Relaxed structures: Zr(0001) on C-ended Ti3AlC(111) (antiperovskite structure)

The metal film is strained to fit the substrate, and the learned potential PET-MAD placed it. DFT then relaxed the substrate's upper half and the film's two nearest planes, with the rest of the film rigid.

The interface (16 Al, 16 C, 48 Ti and 52 Zr atoms), relaxed in r2SCAN+rVV10:
132
Lattice="5.8837 10.1908 0 -11.7673 0 0 0 0 28.7077" pbc="T T F"
Al -8.826 1.698 5.5
Al -2.943 1.698 5.5
Al -5.885 6.793 5.5
Al -0.001 6.793 5.5
Ti -5.885 1.68 5.652
Ti -0.001 1.68 5.652
Ti -7.371 4.254 5.651
Ti -4.399 4.254 5.651
Ti -1.488 4.254 5.651
Ti 1.485 4.254 5.651
Ti -2.943 6.775 5.652
Ti 2.941 6.775 5.652
Ti -4.429 9.35 5.651
Ti -1.457 9.35 5.651
Ti 1.454 9.35 5.651
Ti 4.427 9.35 5.651
C -5.884 3.397 6.771
C -0.001 3.397 6.771
C -2.942 8.492 6.771
C 2.941 8.492 6.771
Al -5.884 -0.001 7.977
Al 0 -0.001 7.977
Ti -7.352 2.549 7.993
Ti -4.415 2.549 7.992
Ti -1.468 2.549 7.993
Ti 1.469 2.549 7.992
Ti -5.883 5.093 7.992
Al -2.942 5.095 7.977
Ti 0 5.093 7.992
Al 2.942 5.095 7.977
Ti -4.41 7.644 7.993
Ti -1.473 7.644 7.992
Ti 1.474 7.644 7.993
Ti 4.411 7.644 7.992
Ti -2.941 10.188 7.992
Ti 2.942 10.188 7.992
C -8.825 1.698 9.193
C -2.942 1.698 9.193
C -5.884 6.794 9.193
C 0 6.794 9.193
Ti -10.347 0.834 10.317
Ti -4.374 5.907 10.317
Al -2.941 8.492 10.335
Ti 0.012 8.543 10.318
Ti -1.493 0.822 10.402
Ti -7.393 0.851 10.419
Ti -4.423 0.88 10.402
Ti -8.887 3.401 10.448
Al -5.901 3.39 10.405
Ti -2.907 3.39 10.404
Al 0.004 3.415 10.405
Ti -7.326 5.888 10.449
Ti -1.449 5.975 10.417
Ti 1.506 5.997 10.449
Ti -5.864 8.457 10.419
Al 2.957 8.479 10.404
C -5.918 0.06 11.611
C -2.872 5.096 11.611
C -5.917 10.13 11.61
C 2.942 5.094 11.71
Ti 0.153 1.706 12.652
Ti -4.495 4.373 12.652
Ti -3.211 6.889 12.651
Ti -1.418 9.063 12.654
Ti 1.402 9.203 12.651
Ti -4.194 9.527 12.651
Al -8.697 1.698 12.776
Al -2.941 1.696 12.818
Al -0.064 6.682 12.775
Al -5.948 6.903 12.777
Ti -5.779 1.676 12.96
Ti -7.37 4.199 12.963
Ti -1.541 4.166 12.961
Ti 1.439 4.282 12.963
Ti 2.99 6.803 12.962
Ti 4.381 9.44 12.959
C -0.004 3.128 14.087
C -5.65 3.526 14.087
C -2.942 8.49 14.087
C 2.712 8.628 14.086
Zr -4.084 0.246 15.291
Zr -1.115 1.431 15.29
Zr -9.976 2.131 15.308
Zr -3.626 3.408 15.291
Zr -5.685 5.576 15.31
Zr -2.484 6.654 15.33
Zr 0.955 7.567 15.308
Zr -4.76 9.009 15.33
Zr -1.581 9.799 15.334
Zr -8.825 5.09 15.596
Zr -6.85 2.641 15.676
Zr -0.168 4.604 15.68
Zr 4.075 8.027 15.676
Zr -9.22 0.163 17.91
Zr -4.36 7.212 17.91
Zr -1.125 7.893 17.911
Zr -6.026 0.791 17.975
Zr -2.94 1.693 17.964
Zr 0.202 2.49 18.045
Zr -5.204 4.014 18.045
Zr -2.181 4.816 17.975
Zr 2.064 8.764 18.045
Zr 5.267 9.662 17.974
Zr -8.504 3.229 18.07
Zr 1.173 5.743 18.071
Zr -7.373 6.298 18.07
Zr -4.298 0.385 20.583
Zr -1.13 1.169 20.583
Zr -9.729 1.952 20.583
Zr -6.561 2.736 20.583
Zr -3.393 3.52 20.583
Zr -0.225 4.304 20.583
Zr -8.824 5.088 20.583
Zr -5.656 5.872 20.583
Zr -2.488 6.656 20.583
Zr 0.68 7.44 20.583
Zr 3.849 8.224 20.583
Zr -4.751 9.008 20.583
Zr -1.583 9.792 20.583
Zr -9.277 0.123 23.152
Zr -6.108 0.907 23.152
Zr -2.94 1.691 23.152
Zr 0.228 2.475 23.152
Zr -8.371 3.259 23.152
Zr -5.203 4.043 23.152
Zr -2.035 4.827 23.152
Zr 1.133 5.611 23.152
Zr -7.466 6.395 23.152
Zr -4.298 7.178 23.152
Zr -1.13 7.962 23.152
Zr 2.038 8.746 23.152
Zr 5.206 9.53 23.152

The substrate's slab alone (16 Al, 16 C and 48 Ti atoms), relaxed in r2SCAN+rVV10:
80
Lattice="5.8837 10.1908 0 -11.7673 0 0 0 0 28.7077" pbc="T T F"
Al -8.826 1.698 5.5
Al -2.943 1.698 5.5
Al -5.885 6.793 5.5
Al -0.001 6.793 5.5
Ti -5.885 1.68 5.652
Ti -0.001 1.68 5.652
Ti -7.371 4.254 5.651
Ti -4.399 4.254 5.651
Ti -1.488 4.254 5.651
Ti 1.485 4.254 5.651
Ti -2.943 6.775 5.652
Ti 2.941 6.775 5.652
Ti -4.429 9.35 5.651
Ti -1.457 9.35 5.651
Ti 1.454 9.35 5.651
Ti 4.427 9.35 5.651
C -5.884 3.397 6.771
C -0.001 3.397 6.771
C -2.942 8.492 6.771
C 2.941 8.492 6.771
Al -5.884 -0.001 7.977
Al 0 -0.001 7.977
Ti -7.352 2.549 7.993
Ti -4.415 2.549 7.992
Ti -1.468 2.549 7.993
Ti 1.469 2.549 7.992
Ti -5.883 5.093 7.992
Al -2.942 5.095 7.977
Ti 0 5.093 7.992
Al 2.942 5.095 7.977
Ti -4.41 7.644 7.993
Ti -1.473 7.644 7.992
Ti 1.474 7.644 7.993
Ti 4.411 7.644 7.992
Ti -2.941 10.188 7.992
Ti 2.942 10.188 7.992
C -8.825 1.698 9.193
C -2.942 1.698 9.193
C -5.884 6.794 9.193
C 0 6.794 9.193
Ti -10.308 0.842 10.381
Ti -7.343 0.842 10.381
Ti -4.425 0.842 10.381
Ti -1.459 0.842 10.381
Ti -8.825 3.41 10.381
Al -5.884 3.397 10.403
Ti -2.942 3.41 10.381
Al 0 3.397 10.403
Ti -7.367 5.938 10.381
Ti -4.401 5.938 10.381
Ti -1.483 5.938 10.381
Ti 1.483 5.938 10.381
Ti -5.884 8.506 10.381
Al -2.942 8.492 10.403
Ti 0 8.506 10.381
Al 2.942 8.492 10.403
C -5.884 0 11.637
C 0 0 11.637
C -2.942 5.095 11.637
C 2.942 5.095 11.637
Al -8.826 1.698 12.724
Al -2.942 1.698 12.724
Al -5.884 6.794 12.724
Al 0 6.794 12.724
Ti -5.884 1.705 12.862
Ti 0 1.705 12.862
Ti -7.349 4.242 12.861
Ti -4.42 4.242 12.861
Ti -1.465 4.242 12.861
Ti 1.464 4.242 12.861
Ti -2.942 6.801 12.862
Ti 2.942 6.801 12.862
Ti -4.407 9.337 12.861
Ti -1.478 9.337 12.861
Ti 1.477 9.337 12.861
Ti 4.406 9.337 12.861
C -5.884 3.397 13.809
C -0.001 3.397 13.809
C -2.942 8.492 13.809
C 2.941 8.492 13.809

The strained film alone (52 Zr atoms), relaxed in r2SCAN+rVV10:
52
Lattice="5.8837 10.1908 0 -11.7673 0 0 0 0 28.7077" pbc="T T F"
Zr -4.928 0.159 16.126
Zr -1.76 0.943 16.126
Zr -10.359 1.726 16.126
Zr -7.191 2.51 16.126
Zr -4.023 3.294 16.126
Zr -0.855 4.078 16.126
Zr 2.313 4.862 16.126
Zr -6.286 5.646 16.126
Zr -3.117 6.43 16.126
Zr 0.051 7.214 16.126
Zr 3.219 7.998 16.126
Zr -5.38 8.782 16.126
Zr -2.212 9.566 16.126
Zr -6.739 0.683 18.533
Zr -3.571 1.467 18.533
Zr -0.403 2.251 18.533
Zr -9.002 3.034 18.533
Zr -5.834 3.818 18.533
Zr -2.666 4.602 18.533
Zr 0.502 5.386 18.533
Zr -8.097 6.17 18.533
Zr -4.929 6.954 18.533
Zr -1.761 7.738 18.533
Zr 1.407 8.522 18.533
Zr 4.576 9.306 18.533
Zr -4.024 10.09 18.533
Zr -4.932 0.156 21.187
Zr -1.764 0.94 21.187
Zr -10.363 1.724 21.187
Zr -7.195 2.508 21.187
Zr -4.027 3.292 21.187
Zr -0.859 4.076 21.187
Zr 2.309 4.86 21.187
Zr -6.29 5.644 21.187
Zr -3.122 6.427 21.187
Zr 0.047 7.211 21.187
Zr 3.215 7.995 21.187
Zr -5.385 8.779 21.187
Zr -2.216 9.563 21.187
Zr -6.742 0.679 23.756
Zr -3.574 1.463 23.756
Zr -0.406 2.247 23.756
Zr -9.005 3.03 23.756
Zr -5.837 3.814 23.756
Zr -2.669 4.598 23.756
Zr 0.499 5.382 23.756
Zr -8.1 6.166 23.756
Zr -4.932 6.95 23.756
Zr -1.764 7.734 23.756
Zr 1.404 8.518 23.756
Zr 4.572 9.302 23.756
Zr -4.027 10.086 23.756
